Relaxed surfaces of Sr4Cu2O7 (P21/c)

Miller indices refer to the conventional cell with roughly a = 6.7 Å, b = 5.4 Å, c = 10.8 Å, beta = 113.7°. A slab's termination, or an adsorbate's site, needn't be the most stable one. Unless it was free, the lattice is the bulk crystal's, which may come from another functional.

A (100) slab with CH3 added as an adsorbate (1 C, 8 Cu, 3 H, 28 O and 16 Sr atoms, net moment 1 μB), relaxed in r2SCAN with the first 18 atoms held:
56
Lattice="5.4486 0 0 0 10.74 0 0 0 25.3451" pbc="T T F"
O 1.465 1.229 6.448
O 4.2 4.153 6.444
O 1.244 6.594 6.449
O 3.965 9.52 6.445
Sr 4.212 1.417 6.592
Sr 1.497 3.964 6.594
Sr 3.948 6.788 6.595
Sr 1.218 9.336 6.592
O 5.434 0.002 8.316
Cu 1.389 1.268 8.337
O 2.781 2.408 8.329
O 0.065 2.962 8.323
Cu 4.146 4.12 8.333
O 2.727 5.374 8.317
Cu 1.318 6.634 8.338
O 5.383 7.784 8.33
O 2.643 8.337 8.323
Cu 4.017 9.487 8.334
Sr 4.166 1.416 10.129
Sr 1.504 3.952 10.119
Sr 3.985 6.805 10.132
Sr 1.212 9.332 10.077
O 1.421 1.235 10.25
O 3.955 9.54 10.241
O 4.205 4.168 10.252
O 1.274 6.575 10.25
O 1.227 9.265 12.454
O 3.996 1.422 12.621
O 1.479 3.89 12.614
O 4.082 6.9 12.637
Sr 1.275 1.284 12.729
Sr 4.215 4.111 12.743
Sr 1.433 6.649 12.729
Sr 3.979 9.497 12.745
Cu 1.357 9.342 14.336
Cu 4.016 1.398 14.542
O 5.438 2.672 14.526
Cu 1.401 3.932 14.517
O 2.773 5.093 14.545
O 0.024 5.67 14.508
O 2.593 0.237 14.575
Cu 4.104 6.846 14.551
O 2.657 8.055 14.709
O 5.359 10.341 14.7
Sr 1.204 1.311 16.33
Sr 4.206 4.068 16.255
Sr 1.469 6.508 16.281
O 3.932 1.498 16.424
O 1.429 3.929 16.418
O 4.247 6.883 16.436
Sr 3.874 9.53 16.394
O 1.373 9.652 17.334
C 1.478 9.053 18.58
H 2.429 8.487 18.72
H 0.672 8.314 18.781
H 1.436 9.759 19.429

A (100) slab with CH3 added as an adsorbate (1 C, 8 Cu, 3 H, 28 O and 16 Sr atoms, net moment 1 μB), relaxed in r2SCAN with the first 18 atoms held:
56
Lattice="5.4486 0 0 0 10.74 0 0 0 25.3451" pbc="T T F"
O 1.465 1.229 6.448
O 4.2 4.153 6.444
O 1.244 6.594 6.449
O 3.965 9.52 6.445
Sr 4.212 1.417 6.592
Sr 1.497 3.964 6.594
Sr 3.948 6.788 6.595
Sr 1.218 9.336 6.592
O 5.434 0.002 8.316
Cu 1.389 1.268 8.337
O 2.781 2.408 8.329
O 0.065 2.962 8.323
Cu 4.146 4.12 8.333
O 2.727 5.374 8.317
Cu 1.318 6.634 8.338
O 5.383 7.784 8.33
O 2.643 8.337 8.323
Cu 4.017 9.487 8.334
Sr 4.186 1.416 10.08
Sr 1.507 3.942 10.129
Sr 3.988 6.796 10.12
Sr 1.202 9.326 10.126
O 1.432 1.217 10.244
O 4.211 4.183 10.243
O 3.954 9.524 10.247
O 1.286 6.589 10.256
O 4.032 1.506 12.451
O 1.422 3.863 12.638
O 4.149 6.874 12.609
O 1.207 9.324 12.624
Sr 1.316 1.272 12.736
Sr 4.233 4.125 12.728
Sr 1.431 6.661 12.74
Sr 3.93 9.489 12.736
Cu 4.118 1.419 14.338
O 2.771 5.098 14.509
O 0.038 5.671 14.538
Cu 4.104 6.831 14.513
O 2.692 8.087 14.531
Cu 1.261 9.353 14.545
Cu 1.412 3.923 14.554
O 5.316 10.533 14.586
O 2.654 0.416 14.661
O 5.416 2.711 14.7
Sr 4.199 4.252 16.278
Sr 1.478 6.693 16.255
Sr 3.923 9.45 16.326
Sr 1.184 1.227 16.376
O 1.555 3.89 16.441
O 4.153 6.843 16.416
O 1.206 9.275 16.429
O 4.075 1.155 17.297
C 4.184 1.818 18.509
H 5.136 2.391 18.621
H 3.377 2.564 18.674
H 4.151 1.153 19.391

A (100) slab with CH3 added as an adsorbate (1 C, 8 Cu, 3 H, 28 O and 16 Sr atoms, net moment 1 μB), relaxed in r2SCAN with the first 18 atoms held:
56
Lattice="5.4486 0 0 0 10.74 0 0 0 25.3451" pbc="T T F"
O 1.465 1.229 6.448
O 4.2 4.153 6.444
O 1.244 6.594 6.449
O 3.965 9.52 6.445
Sr 4.212 1.417 6.592
Sr 1.497 3.964 6.594
Sr 3.948 6.788 6.595
Sr 1.218 9.336 6.592
O 5.434 0.002 8.316
Cu 1.389 1.268 8.337
O 2.781 2.408 8.329
O 0.065 2.962 8.323
Cu 4.146 4.12 8.333
O 2.727 5.374 8.317
Cu 1.318 6.634 8.338
O 5.383 7.784 8.33
O 2.643 8.337 8.323
Cu 4.017 9.487 8.334
Sr 4.166 1.417 10.128
Sr 1.504 3.952 10.118
Sr 3.984 6.805 10.132
Sr 1.211 9.331 10.08
O 1.42 1.236 10.25
O 1.274 6.574 10.25
O 3.955 9.54 10.241
O 4.206 4.169 10.252
O 1.229 9.26 12.456
O 3.995 1.428 12.618
O 1.481 3.892 12.614
O 4.083 6.899 12.638
Sr 1.274 1.284 12.729
Sr 4.216 4.112 12.742
Sr 1.435 6.647 12.729
Sr 3.976 9.498 12.745
Cu 1.355 9.339 14.341
Cu 4.016 1.404 14.538
O 5.442 2.673 14.527
Cu 1.403 3.933 14.518
O 2.777 5.092 14.549
O 0.025 5.668 14.507
O 2.598 0.238 14.572
Cu 4.108 6.844 14.555
O 2.657 8.052 14.708
O 5.364 10.351 14.688
Sr 1.208 1.312 16.325
Sr 4.209 4.067 16.256
Sr 1.465 6.508 16.284
O 3.932 1.496 16.42
O 1.429 3.929 16.419
O 4.27 6.889 16.441
Sr 3.889 9.536 16.385
O 1.36 9.643 17.326
C 1.471 8.948 18.52
H 2.42 8.364 18.608
H 0.661 8.202 18.668
H 1.446 9.588 19.419

A (100) slab (8 Cu, 28 O and 16 Sr atoms), relaxed in r2SCAN with the first 18 atoms held:
52
Lattice="5.4486 0 0 0 10.74 0 0 0 25.3451" pbc="T T F"
O 1.465 1.229 6.448
O 4.2 4.153 6.444
O 1.244 6.594 6.449
O 3.965 9.52 6.445
Sr 4.212 1.417 6.592
Sr 1.497 3.964 6.594
Sr 3.948 6.788 6.595
Sr 1.218 9.336 6.592
O 5.434 0.002 8.316
Cu 1.389 1.268 8.337
O 2.781 2.408 8.329
O 0.065 2.962 8.323
Cu 4.146 4.12 8.333
O 2.727 5.374 8.317
Cu 1.318 6.634 8.338
O 5.383 7.784 8.33
O 2.643 8.337 8.323
Cu 4.017 9.487 8.334
Sr 4.169 1.423 10.119
Sr 1.509 3.953 10.118
Sr 3.992 6.793 10.12
Sr 1.203 9.322 10.119
O 1.425 1.221 10.245
O 4.21 4.17 10.241
O 1.283 6.588 10.246
O 3.951 9.539 10.242
O 4.008 1.486 12.593
O 1.484 3.907 12.598
O 4.154 6.858 12.593
O 1.227 9.276 12.597
Sr 1.267 1.283 12.718
Sr 4.233 4.123 12.72
Sr 1.445 6.652 12.719
Sr 3.926 9.493 12.721
O 2.655 0.297 14.509
Cu 4.046 1.438 14.501
O 0.003 2.702 14.522
Cu 1.419 3.958 14.505
O 2.795 5.107 14.515
O 0.053 5.661 14.509
Cu 4.119 6.812 14.5
O 2.703 8.066 14.522
Cu 1.29 9.326 14.505
O 5.371 10.484 14.514
Sr 1.224 1.289 16.249
Sr 4.22 4.112 16.249
Sr 1.487 6.658 16.248
Sr 3.939 9.48 16.247
O 3.973 1.48 16.389
O 1.473 3.928 16.394
O 4.193 6.854 16.389
O 1.237 9.298 16.394
